Relaxed structures: Pnma SrZrO3(001) on Pn-3m Cu2O(110)

1 cell of SrZrO3(001) on 2 of Cu2O(110), with [100] along [1-10]; the film is strained by +3.4% and +2.9% in the plane and −2.4% along its normal. The learned potential PET-MAD placed the film on the substrate, for up to three pairs of terminations. DFT then relaxed up to 6 Å on each side of the interface, with the rest of the substrate held and the rest of the film rigid, and the same atoms of each slab alone.

The interface (64 Cu, 74 O, 14 Sr and 14 Zr atoms), relaxed in r2SCAN+rVV10:
166
Lattice="0 5.996 0 -8.4796 0 0 0 0 56" pbc="T T F"
Cu -6.662 3.002 6.908
Cu -2.422 3.002 6.908
O -6.235 0.005 7.59
O -1.995 0.005 7.59
O -8.43 3.002 7.561
O -4.191 3.002 7.561
Cu -5.117 1.411 7.719
Cu -0.877 1.411 7.719
Cu -5.115 4.595 7.723
Cu -0.875 4.595 7.723
Cu -7.337 0.005 9.037
Cu -3.097 0.005 9.037
Cu -7.556 2.997 9.223
Cu -3.316 2.997 9.223
O -8.429 0.005 10.537
O -4.189 0.005 10.537
Cu -5.24 1.518 10.58
Cu -1 1.518 10.58
O -6.327 3.004 10.603
O -2.087 3.004 10.603
Cu -5.236 4.486 10.575
Cu -0.996 4.486 10.575
Cu -7.42 0 12.059
Cu -3.18 0 12.059
Cu -7.42 2.998 12.059
Cu -3.18 2.998 12.059
O -6.36 0 13.558
O -2.12 0 13.558
Cu -5.3 1.499 13.558
Cu -1.06 1.499 13.558
O -4.24 2.998 13.558
O 0 2.998 13.558
Cu -5.3 4.497 13.558
Cu -1.06 4.497 13.558
Cu -7.42 0 15.057
Cu -3.18 0 15.057
Cu -7.42 2.998 15.057
Cu -3.18 2.998 15.057
O -4.24 0 16.556
O 0 0 16.556
Cu -5.3 1.499 16.556
Cu -1.06 1.499 16.556
O -6.36 2.998 16.556
O -2.12 2.998 16.556
Cu -5.3 4.497 16.556
Cu -1.06 4.497 16.556
Cu -7.42 0 18.055
Cu -3.18 0 18.055
Cu -7.42 2.998 18.055
Cu -3.18 2.998 18.055
O -6.36 0 19.554
O -2.12 0 19.554
Cu -5.3 1.499 19.554
Cu -1.06 1.499 19.554
O -4.24 2.998 19.554
O 0 2.998 19.554
Cu -5.3 4.497 19.554
Cu -1.06 4.497 19.554
Cu -7.42 0 21.053
Cu -3.18 0 21.053
Cu -7.42 2.998 21.053
Cu -3.18 2.998 21.053
O -4.24 0 22.552
O 0 0 22.552
Cu -5.3 1.499 22.552
Cu -1.06 1.499 22.552
O -6.36 2.998 22.552
O -2.12 2.998 22.552
Cu -5.3 4.497 22.552
Cu -1.06 4.497 22.552
Cu -7.42 0 24.051
Cu -3.18 0 24.051
Cu -7.42 2.998 24.051
Cu -3.18 2.998 24.051
Cu -5.136 1.546 25.442
Cu -0.905 1.546 25.434
O -6.153 5.987 25.361
O -1.933 5.989 25.371
Cu -5.123 4.463 25.486
Cu -0.893 4.468 25.48
O -8.273 3.01 25.709
O -4.024 3.007 25.719
Cu -7.506 0.046 26.604
Cu -3.288 0.044 26.62
Cu -7.537 3.288 27.443
Cu -3.293 3.294 27.453
O -4.68 0.39 27.825
O -0.453 0.407 27.753
Cu -5.487 2.037 28.317
Cu -1.248 2.046 28.293
Cu -1.367 4.866 28.284
Cu -5.619 4.865 28.351
Cu -3.294 0.637 28.987
Cu -7.592 0.692 28.959
O -6.54 3.438 29.089
O -2.261 3.453 29.085
O -6.656 0.833 30.484
O -2.27 0.843 30.454
Zr -6.615 2.72 31.27
Zr -2.412 2.717 31.261
O -4.495 2.828 31.302
Sr -0.312 5.559 31.395
O -0.257 2.959 31.512
Sr -4.554 5.905 31.526
O -6.502 4.559 32.425
O -2.517 4.571 32.412
O -6.435 1.616 33.02
O -2.547 1.621 33.02
O -0.271 5.918 33.835
Sr -4.503 2.996 34.016
Sr -0.272 2.603 34.118
Zr -6.665 5.798 34.126
Zr -2.37 5.799 34.124
O -4.511 5.7 34.341
O -6.914 4.083 35.307
O -2.112 4.075 35.298
O -6.945 1.068 35.764
O -2.087 1.059 35.771
O -4.512 2.665 36.576
Zr -6.633 2.794 36.943
Zr -2.393 2.796 36.943
Sr -0.273 5.564 36.88
Sr -4.513 0.03 37.007
O -0.275 2.92 37.309
O -6.321 4.522 38.122
O -2.701 4.53 38.115
O -6.328 1.526 38.589
O -2.699 1.534 38.594
O -0.275 5.915 39.4
Sr -4.514 3.027 39.703
Sr -0.271 2.567 39.828
Zr -6.634 5.793 39.766
Zr -2.394 5.795 39.766
O -4.512 5.669 40.133
O -6.943 4.066 40.944
O -2.091 4.056 40.937
O -6.945 1.068 41.41
O -2.087 1.059 41.417
O -4.512 2.665 42.221
Sr -0.273 5.564 42.526
Zr -6.633 2.794 42.588
Zr -2.393 2.796 42.589
Sr -4.513 0.03 42.652
O -0.275 2.92 42.955
O -6.321 4.522 43.767
O -2.701 4.53 43.76
O -6.328 1.526 44.234
O -2.699 1.534 44.24
O -0.272 5.934 45.124
Sr -4.516 3.05 45.324
Sr -0.276 2.568 45.444
Zr -6.616 5.837 45.44
Zr -2.412 5.839 45.439
O -4.512 5.631 45.76
O -6.839 3.916 46.408
O -2.192 3.917 46.406
O -6.771 0.941 47.161
O -2.252 0.943 47.159
O -4.511 2.63 48.074
Zr -6.66 3.019 48.146
Zr -2.369 3.02 48.144
Sr -4.514 5.929 48.27
O -0.272 2.626 48.364
Sr -0.274 5.854 48.374
O -6.584 4.669 49.12
O -2.436 4.67 49.119

The strained slab of Pnma SrZrO3(001) alone (42 O, 14 Sr and 14 Zr atoms), relaxed in r2SCAN+rVV10:
70
Lattice="0 5.996 0 -8.4796 0 0 0 0 32" pbc="T T F"
O -6.679 0.948 6.642
O -2.353 0.948 6.643
O -4.516 3 7.394
Sr -4.515 5.73 7.372
Sr -0.277 5.67 7.497
Zr -6.607 2.59 7.627
Zr -2.424 2.591 7.629
O -0.276 2.966 7.704
O -6.5 4.662 8.604
O -2.533 4.661 8.603
O -6.422 1.694 9.361
O -2.608 1.694 9.363
O -0.276 5.974 10.001
Sr -4.515 3.051 10.327
Zr -6.65 5.77 10.327
Zr -2.382 5.77 10.328
Sr -0.275 2.566 10.438
O -4.516 5.668 10.638
O -6.927 4.083 11.527
O -2.104 4.077 11.523
O -6.947 1.068 12.001
O -2.09 1.058 12.007
O -4.515 2.665 12.812
Sr -0.276 5.564 13.116
Sr -4.516 0.03 13.242
Zr -6.636 2.794 13.179
Zr -2.396 2.796 13.179
O -0.277 2.92 13.545
O -6.324 4.522 14.358
O -2.704 4.53 14.351
O -6.33 1.526 14.825
O -2.701 1.534 14.831
O -0.278 5.915 15.636
Sr -4.516 3.026 15.939
Zr -6.637 5.793 16.002
Zr -2.396 5.794 16.002
Sr -0.274 2.567 16.064
O -4.515 5.668 16.369
O -6.946 4.066 17.18
O -2.093 4.056 17.173
O -6.947 1.068 17.646
O -2.09 1.058 17.653
O -4.515 2.665 18.457
Zr -6.636 2.794 18.824
Zr -2.396 2.796 18.825
Sr -0.276 5.564 18.762
Sr -4.516 0.03 18.888
O -0.277 2.92 19.191
O -6.324 4.522 20.003
O -2.704 4.53 19.996
O -6.33 1.526 20.47
O -2.701 1.534 20.476
O -0.275 5.934 21.36
Sr -4.519 3.05 21.56
Sr -0.279 2.568 21.68
Zr -6.619 5.836 21.676
Zr -2.414 5.839 21.675
O -4.515 5.631 21.996
O -6.841 3.916 22.644
O -2.195 3.917 22.642
O -6.774 0.941 23.397
O -2.255 0.942 23.395
O -4.513 2.629 24.31
Zr -6.663 3.019 24.382
Zr -2.371 3.02 24.38
Sr -4.517 5.928 24.507
O -0.275 2.625 24.6
Sr -0.277 5.854 24.61
O -6.587 4.669 25.356
O -2.439 4.67 25.355

The interface (64 Cu, 74 O, 14 Sr and 14 Zr atoms), relaxed in r2SCAN+rVV10:
166
Lattice="0 5.996 0 -8.4796 0 0 0 0 56" pbc="T T F"
Cu -6.662 3.002 6.792
Cu -2.422 3.002 6.792
O -8.43 3.002 7.445
O -4.191 3.002 7.445
O -6.235 0.005 7.474
O -1.995 0.005 7.474
Cu -5.117 1.411 7.603
Cu -0.877 1.411 7.603
Cu -5.115 4.595 7.607
Cu -0.875 4.595 7.607
Cu -7.337 0.005 8.921
Cu -3.097 0.005 8.921
Cu -7.556 2.997 9.108
Cu -3.316 2.997 9.108
O -8.429 0.005 10.421
O -4.189 0.005 10.421
Cu -5.24 1.518 10.464
Cu -1 1.518 10.464
O -6.327 3.004 10.488
O -2.087 3.004 10.488
Cu -5.236 4.486 10.459
Cu -0.996 4.486 10.459
Cu -7.42 0 11.943
Cu -3.18 0 11.943
Cu -7.42 2.998 11.943
Cu -3.18 2.998 11.943
O -6.36 0 13.442
O -2.12 0 13.442
Cu -5.3 1.499 13.442
Cu -1.06 1.499 13.442
O -4.24 2.998 13.442
O 0 2.998 13.442
Cu -5.3 4.497 13.442
Cu -1.06 4.497 13.442
Cu -7.42 0 14.941
Cu -3.18 0 14.941
Cu -7.42 2.998 14.941
Cu -3.18 2.998 14.941
O -4.24 0 16.44
O 0 0 16.44
Cu -5.3 1.499 16.44
Cu -1.06 1.499 16.44
O -6.36 2.998 16.44
O -2.12 2.998 16.44
Cu -5.3 4.497 16.44
Cu -1.06 4.497 16.44
Cu -7.42 0 17.939
Cu -3.18 0 17.939
Cu -7.42 2.998 17.939
Cu -3.18 2.998 17.939
O -6.36 0 19.438
O -2.12 0 19.438
Cu -5.3 1.499 19.438
Cu -1.06 1.499 19.438
O -4.24 2.998 19.438
O 0 2.998 19.438
Cu -5.3 4.497 19.438
Cu -1.06 4.497 19.438
Cu -7.42 0 20.937
Cu -3.18 0 20.937
Cu -7.42 2.998 20.937
Cu -3.18 2.998 20.937
O -4.24 0 22.436
O 0 0 22.436
Cu -5.3 1.499 22.436
Cu -1.06 1.499 22.436
O -6.36 2.998 22.436
O -2.12 2.998 22.436
Cu -5.3 4.497 22.436
Cu -1.06 4.497 22.436
Cu -7.42 0 23.935
Cu -3.18 0 23.935
Cu -7.42 2.998 23.935
Cu -3.18 2.998 23.935
O -1.943 0.069 25.269
Cu -0.933 1.619 25.347
O -6.184 5.933 25.272
Cu -5.138 1.454 25.369
Cu -5.171 4.383 25.359
Cu -0.897 4.55 25.37
O -4.051 2.924 25.578
O -8.295 3.078 25.574
Cu -7.52 0.178 26.513
Cu -3.271 5.84 26.517
Cu -7.501 2.959 27.281
Cu -3.276 3.051 27.299
O -0.393 0.314 27.789
O -4.612 5.721 27.798
Cu -5.632 1.247 28.195
Cu -1.411 4.784 28.21
Cu -1.236 1.918 28.278
Cu -5.48 4.125 28.263
Cu -3.298 0.459 28.876
O -6.545 2.683 28.909
O -2.321 3.344 28.931
Cu -7.572 5.596 28.875
O -6.687 5.045 30.33
O -2.498 0.962 30.41
Zr -2.462 2.878 31.14
Zr -6.742 3.13 31.126
O -0.294 2.779 31.199
O -4.544 3.145 31.367
Sr -4.629 5.88 31.383
Sr -0.344 0.151 31.468
O -2.228 4.679 32.344
O -6.643 1.345 32.478
O -6.904 4.297 32.777
O -2.369 1.772 32.916
O -4.544 5.918 33.824
Sr -0.443 3.165 33.934
Sr -4.596 2.909 33.985
Zr -6.66 5.944 34.081
Zr -2.481 5.982 34.058
O -0.313 5.984 34.257
O -2.642 4.218 35.194
O -6.339 4.311 35.354
O -6.37 1.237 35.689
O -2.748 1.228 35.696
O -0.323 2.834 36.5
Sr -4.562 5.733 36.805
Sr -0.322 0.199 36.931
Zr -6.682 2.963 36.867
Zr -2.442 2.965 36.868
O -4.561 3.089 37.234
O -6.994 4.691 38.046
O -2.134 4.699 38.039
O -6.987 1.696 38.513
O -2.137 1.703 38.519
O -4.56 0.088 39.325
Sr -0.322 3.196 39.628
Zr -6.681 5.962 39.691
Zr -2.441 5.963 39.691
Sr -4.564 2.736 39.753
O -0.323 5.838 40.058
O -6.372 4.235 40.869
O -2.744 4.226 40.862
O -6.37 1.237 41.335
O -2.748 1.228 41.341
O -0.323 2.834 42.146
Zr -6.682 2.963 42.513
Zr -2.442 2.965 42.513
Sr -4.562 5.733 42.45
Sr -0.322 0.199 42.577
O -4.561 3.089 42.879
O -6.994 4.691 43.692
O -2.134 4.699 43.685
O -6.987 1.696 44.159
O -2.137 1.703 44.165
O -4.539 5.947 44.985
Sr -0.322 3.171 45.311
Zr -6.686 5.936 45.339
Zr -2.441 0.014 45.351
Sr -4.577 2.846 45.379
O -0.319 5.895 45.682
O -2.59 4.096 46.36
O -6.195 1.476 46.67
O -6.525 4.494 46.821
O -2.689 1.119 47.108
O -0.309 2.763 47.95
Zr -2.463 3.178 48.095
Sr -0.39 0.081 48.214
Zr -6.609 2.616 48.184
Sr -4.617 5.818 48.228
O -4.565 3.106 48.379
O -2.308 4.818 49.082
O -6.722 1.003 49.236

The strained slab of Pnma SrZrO3(001) alone (42 O, 14 Sr and 14 Zr atoms), relaxed in r2SCAN+rVV10:
70
Lattice="0 5.996 0 -8.4796 0 0 0 0 33.6" pbc="T T F"
O -6.713 4.876 7.286
O -2.6 1.107 7.379
Sr -0.29 0.103 8.233
O -0.327 2.781 8.164
Zr -6.761 3.249 8.313
Sr -4.576 5.872 8.278
Zr -2.461 2.745 8.359
O -4.573 3.156 8.492
O -2.185 4.798 9.366
O -6.728 1.261 9.508
O -7.036 4.277 9.932
O -2.36 1.842 10.102
O -4.551 5.968 10.814
Sr -0.441 3.151 11.09
Zr -2.47 5.942 11.102
Zr -6.679 5.972 11.138
Sr -4.593 2.84 11.15
O -0.325 5.985 11.421
O -2.67 4.216 12.256
O -6.313 4.315 12.43
O -6.38 1.249 12.766
O -2.757 1.24 12.773
O -0.333 2.846 13.578
Zr -6.691 2.975 13.945
Zr -2.452 2.977 13.945
Sr -4.572 5.745 13.882
Sr -0.332 0.211 14.008
O -4.57 3.101 14.311
O -7.003 4.703 15.124
O -2.143 4.711 15.117
O -6.997 1.708 15.591
O -2.146 1.715 15.596
O -4.57 0.1 16.402
Sr -0.331 3.208 16.705
Sr -4.573 2.748 16.83
Zr -6.69 5.974 16.768
Zr -2.451 5.976 16.768
O -0.333 5.849 17.135
O -6.381 4.247 17.946
O -2.754 4.237 17.939
O -6.38 1.249 18.412
O -2.757 1.24 18.419
O -0.333 2.846 19.223
Sr -4.572 5.745 19.527
Zr -6.691 2.975 19.59
Zr -2.452 2.977 19.59
Sr -0.332 0.211 19.654
O -4.57 3.101 19.957
O -7.003 4.703 20.769
O -2.143 4.711 20.762
O -6.997 1.708 21.236
O -2.146 1.715 21.242
O -4.548 5.959 22.062
Zr -2.451 0.026 22.428
Sr -0.332 3.183 22.388
Zr -6.696 5.948 22.416
Sr -4.587 2.858 22.456
O -0.329 5.907 22.759
O -2.599 4.107 23.437
O -6.205 1.488 23.747
O -6.535 4.506 23.898
O -2.699 1.131 24.185
O -0.318 2.775 25.027
Zr -2.472 3.19 25.172
Sr -0.399 0.093 25.291
Zr -6.619 2.628 25.261
Sr -4.626 5.83 25.305
O -4.575 3.118 25.456
O -2.318 4.83 26.159
O -6.731 1.015 26.314
